Relaxed structures: AuO

In AuO, one O atom in 16 was replaced by N, F or S. All runs used one cell of 32 atoms, in which the atoms and the lattice relaxed.

AuO (I41/a), relaxed in HSE06:
{"group": "I4_1/a", "origin": 2, "cell": {"a": 6.839, "c": 9.801}, "sites": [["Au", "8c", 0, 0, 0], ["Au", "8d", 0, 0, 0.5], ["O", "16f", 0.1194, 0.0059, 0.1858]]}

N substituting for O in AuO (I41/a), 1 in 16, spin-polarized, relaxed in r2SCAN:
32
Lattice="-6.8013 0.0031 0.0027 0.0032 -6.8385 -0.0107 -0.0039 0.0155 9.8564" pbc="T T T"
O -5.088 -6.076 0.613
O -1.686 -0.757 0.644
Au -6.767 -5.134 1.24
Au -3.367 -5.107 1.201
Au -3.401 -1.712 1.234
Au -0.006 -1.702 1.229
O -1.644 -4.171 1.832
O -5.129 -2.643 1.82
N -5.834 -5.144 3
O -0.765 -1.71 3.107
Au -5.099 -6.821 3.688
Au -1.697 -6.815 3.689
Au -5.119 -3.433 3.688
Au -1.702 -3.398 3.699
O -2.638 -5.088 4.282
O -4.221 -1.721 4.324
O -5.092 -4.173 5.57
O -1.745 -2.644 5.574
Au -3.409 -5.116 6.153
Au -0.013 -5.114 6.163
Au -3.422 -1.698 6.171
Au -0.022 -1.71 6.174
O -1.733 -6.065 6.742
O -5.102 -0.754 6.754
O -4.177 -5.136 8.021
O -2.65 -1.677 8.039
Au -5.117 -3.406 8.618
Au -1.719 -3.411 8.626
Au -5.112 0.014 8.619
Au -1.715 0.014 8.626
O -0.792 -5.14 9.219
O -6.049 -1.672 9.215

N substituting for O in AuO (I41/a), 1 in 16, spin-polarized, relaxed in PBEsol:
32
Lattice="-6.7431 0.0042 0.004 0.0043 -6.789 -0.0101 -0.0059 0.0147 9.8205" pbc="T T T"
O -5.025 -6.047 0.622
O -1.683 -0.727 0.663
Au -6.701 -5.097 1.238
Au -3.332 -5.049 1.187
Au -3.373 -1.702 1.233
Au -0.007 -1.686 1.226
O -1.626 -4.113 1.81
O -5.079 -2.646 1.795
N -5.791 -5.118 2.995
O -0.734 -1.686 3.116
Au -5.033 -6.773 3.658
Au -1.672 -6.761 3.681
Au -5.078 -3.415 3.67
Au -1.682 -3.371 3.689
O -2.63 -5.057 4.252
O -4.178 -1.709 4.299
O -5.06 -4.13 5.559
O -1.727 -2.65 5.576
Au -3.381 -5.081 6.13
Au -0.016 -5.083 6.137
Au -3.399 -1.69 6.152
Au -0.029 -1.708 6.163
O -1.712 -6.042 6.707
O -5.076 -0.73 6.714
O -4.128 -5.088 8.004
O -2.655 -1.673 8.031
Au -5.082 -3.38 8.583
Au -1.715 -3.386 8.605
Au -5.073 0.017 8.586
Au -1.705 0.014 8.599
O -0.771 -5.093 9.177
O -6.021 -1.666 9.168

N substituting for O in AuO (I41/a), 1 in 16, spin-polarized, relaxed in HSE06:
32
Lattice="-6.8249 0.0024 0.0023 0.0025 -6.8536 -0.014 -0.0034 0.0204 9.8313" pbc="T T T"
O -5.128 -6.037 0.567
O -1.676 -0.818 0.594
Au -6.793 -5.148 1.235
Au -3.383 -5.128 1.208
Au -3.415 -1.723 1.223
Au -0.007 -1.709 1.223
O -1.636 -4.241 1.877
O -5.166 -2.6 1.856
N -5.82 -5.139 2.96
O -0.82 -1.735 3.051
Au -5.114 -6.831 3.668
Au -1.696 -6.831 3.681
Au -5.131 -3.436 3.676
Au -1.707 -3.406 3.689
O -2.59 -5.081 4.318
O -4.285 -1.731 4.349
O -5.088 -4.23 5.511
O -1.768 -2.586 5.509
Au -3.419 -5.123 6.137
Au -0.01 -5.115 6.149
Au -3.433 -1.693 6.148
Au -0.02 -1.705 6.152
O -1.754 -6.017 6.767
O -5.1 -0.802 6.78
O -4.244 -5.16 7.954
O -2.603 -1.659 7.967
Au -5.139 -3.409 8.59
Au -1.725 -3.416 8.6
Au -5.127 0.018 8.598
Au -1.721 0.018 8.602
O -0.853 -5.166 9.239
O -6.019 -1.653 9.233

F substituting for O in AuO (I41/a), 1 in 16, relaxed in r2SCAN:
32
Lattice="-6.7983 0.0292 -0.082 0.0294 -6.8677 0.0004 0.1193 -0.0001 9.9988" pbc="T T T"
O -1.607 -0.766 0.541
O -5.082 -6.061 0.555
Au -3.395 -5.09 1.146
Au -0.002 -5.11 1.129
Au -6.745 -1.671 1.146
Au -3.341 -1.605 1.205
O -1.695 -4.163 1.766
O -5.048 -2.485 1.867
F -5.924 -4.95 2.969
O -0.781 -1.743 3.063
Au -1.681 -3.449 3.669
Au -4.972 -3.266 3.741
Au -1.68 -0.009 3.663
O -2.579 -5.168 4.276
O -4.117 -1.58 4.404
Au -5.809 -0.124 4.393
O -4.931 -4.158 5.588
O -1.646 -2.717 5.574
Au -6.673 -5.079 6.148
Au -3.277 -5.168 6.178
Au -3.275 -1.725 6.226
Au -6.703 -1.898 6.319
O -1.582 -6.119 6.766
O -4.96 -0.856 6.893
O -4.003 -5.172 8.07
O -2.469 -1.735 8.083
Au -1.482 -3.449 8.608
Au -4.894 -3.435 8.72
Au -4.93 0 8.707
Au -1.551 -0.021 8.652
O -0.596 -5.184 9.221
O -5.822 -1.695 9.308

F substituting for O in AuO (I41/a), 1 in 16, relaxed in PBEsol:
32
Lattice="-6.7626 0.035 -0.0744 0.0356 -6.7919 -0.0152 0.1079 0.0225 9.9733" pbc="T T T"
O -1.599 -0.746 0.541
O -5.01 -6.004 0.562
Au 0.034 -5.053 1.113
Au -3.341 -5.01 1.107
Au -6.706 -1.644 1.143
Au -3.317 -1.584 1.2
O -1.657 -4.094 1.727
O -5.012 -2.46 1.851
F -5.85 -4.912 2.972
O -0.762 -1.705 3.056
Au -1.688 -3.402 3.64
Au -1.706 0 3.631
Au -4.948 -3.205 3.732
O -2.61 -5.111 4.232
O -4.144 -1.495 4.397
Au -5.88 -0.12 4.471
O -4.909 -4.062 5.586
O -1.673 -2.687 5.551
Au -6.649 -4.963 6.143
Au -3.264 -5.093 6.15
Au -3.284 -1.678 6.205
Au 0.069 -1.955 6.433
O -1.567 -6.045 6.717
O -4.964 -0.816 6.883
O -3.946 -5.083 8.058
O -2.483 -1.713 8.063
Au -1.445 -3.397 8.541
Au -1.545 -0.005 8.62
Au -4.859 -3.375 8.708
Au -4.898 0.024 8.698
O -0.553 -5.11 9.159
O -5.81 -1.662 9.279

F substituting for O in AuO (I41/a), 1 in 16, relaxed in HSE06:
32
Lattice="-6.8203 0.0233 -0.0835 0.0232 -6.8931 0.0116 0.1218 -0.0162 9.9981" pbc="T T T"
O -5.138 -6.019 0.496
O -1.603 -0.833 0.495
Au -0.026 -5.127 1.135
Au -3.427 -5.105 1.151
Au -6.768 -1.673 1.151
Au -3.355 -1.609 1.209
O -1.701 -4.238 1.825
O -5.084 -2.412 1.934
F -5.951 -4.933 2.926
O -0.842 -1.761 3.024
Au -1.678 -3.461 3.683
Au -4.991 -3.299 3.742
Au -1.656 -0.01 3.677
O -2.5 -5.174 4.34
O -4.131 -1.662 4.444
Au -5.796 -0.166 4.367
O -4.937 -4.266 5.53
O -1.642 -2.691 5.55
Au -6.692 -5.133 6.149
Au -3.285 -5.201 6.185
Au -3.272 -1.761 6.234
Au -6.708 -1.924 6.315
O -1.604 -6.101 6.828
O -4.95 -0.931 6.922
O -4.095 -5.225 8.017
O -2.42 -1.737 8.043
Au -1.512 -3.473 8.64
Au -4.933 -3.464 8.706
Au -4.954 -0.017 8.691
Au -1.56 -0.034 8.657
O -0.677 -5.23 9.29
O -5.785 -1.698 9.356

S substituting for O in AuO (I41/a), 1 in 16, relaxed in r2SCAN:
32
Lattice="-6.8208 0.0274 -0.0881 0.0271 -6.9183 -0.0003 0.1283 0.0007 9.9056" pbc="T T T"
O -5.176 -6.138 0.547
O -1.659 -0.775 0.583
Au -3.464 -5.152 1.163
Au -0.068 -5.202 1.172
Au -3.404 -1.686 1.186
Au 0.014 -1.731 1.222
O -1.745 -4.189 1.755
O -5.124 -2.627 1.801
O -0.797 -1.695 3.06
S -6.248 -5.306 3.278
Au -1.744 -6.878 3.611
Au -1.693 -3.399 3.65
Au -5.025 -3.41 3.709
Au -4.9 -0.097 3.658
O -2.577 -5.105 4.286
O -3.884 -1.772 4.279
O -1.561 -2.657 5.546
O -4.945 -4.166 5.616
Au -6.654 -1.698 6.064
Au -3.284 -5.153 6.176
Au -6.695 -5.092 6.214
Au -3.23 -1.723 6.17
O -1.608 -6.139 6.747
O -4.932 -0.779 6.719
O -4.05 -5.213 8.043
O -2.51 -1.706 8.054
Au -4.96 -3.464 8.638
Au -1.587 -3.455 8.595
Au -5.004 -0.004 8.591
Au -1.593 0.002 8.613
O -0.67 -5.195 9.15
O -5.896 -1.719 9.18

S substituting for O in AuO (I41/a), 1 in 16, relaxed in PBEsol:
32
Lattice="-6.7552 0.0365 -0.0933 0.0362 -6.874 0.0036 0.1352 -0.0051 9.8593" pbc="T T T"
O -5.122 -6.122 0.571
O -1.649 -0.747 0.593
Au -0.069 -5.169 1.179
Au -3.437 -5.134 1.186
Au -3.374 -1.661 1.186
Au 0.015 -1.724 1.212
O -1.742 -4.14 1.733
O -5.067 -2.632 1.769
O -0.77 -1.664 3.055
S -6.222 -5.286 3.292
Au -1.729 -6.819 3.572
Au -1.669 -3.367 3.629
Au -4.84 -0.094 3.627
Au -4.977 -3.387 3.687
O -3.806 -1.752 4.24
O -2.565 -5.066 4.25
O -1.517 -2.654 5.531
O -4.89 -4.117 5.603
Au -6.569 -1.675 6.021
Au -3.182 -1.711 6.139
Au -6.615 -5.052 6.179
Au -3.236 -5.115 6.151
O -1.567 -6.12 6.7
O -4.873 -0.748 6.667
O -3.973 -5.174 8.029
O -2.49 -1.708 8.03
Au -1.556 -3.437 8.549
Au -4.892 -3.447 8.604
Au -4.948 -0.007 8.551
Au -1.568 -0.001 8.57
O -0.63 -5.155 9.094
O -5.847 -1.724 9.113

S substituting for O in AuO (I41/a), 1 in 16, relaxed in HSE06:
32
Lattice="-6.8516 0.0049 -0.0902 0.0044 -6.9389 -0.0047 0.1324 0.0075 9.8761" pbc="T T T"
O -5.237 -6.12 0.493
O -1.649 -0.84 0.535
Au -3.501 -5.174 1.156
Au -0.091 -5.218 1.161
Au -3.415 -1.701 1.183
Au 0.014 -1.731 1.222
O -1.751 -4.259 1.792
O -5.161 -2.581 1.849
O -0.856 -1.729 3.009
S -6.234 -5.298 3.227
Au -1.766 -6.907 3.604
Au -1.702 -3.422 3.642
Au -4.903 -0.099 3.641
Au -5.05 -3.422 3.699
O -2.539 -5.113 4.312
O -3.964 -1.805 4.3
O -4.974 -4.241 5.547
O -1.59 -2.619 5.487
Au -3.321 -5.18 6.147
Au -6.69 -1.73 6.052
Au -3.249 -1.735 6.146
Au -6.752 -5.131 6.179
O -4.945 -0.851 6.742
O -1.658 -6.116 6.76
O -4.15 -5.257 7.96
O -2.468 -1.695 7.98
Au -4.996 -3.483 8.603
Au -1.606 -3.469 8.566
Au -5.025 -0.014 8.562
Au -1.599 -0.001 8.584
O -0.749 -5.234 9.162
O -5.862 -1.711 9.202
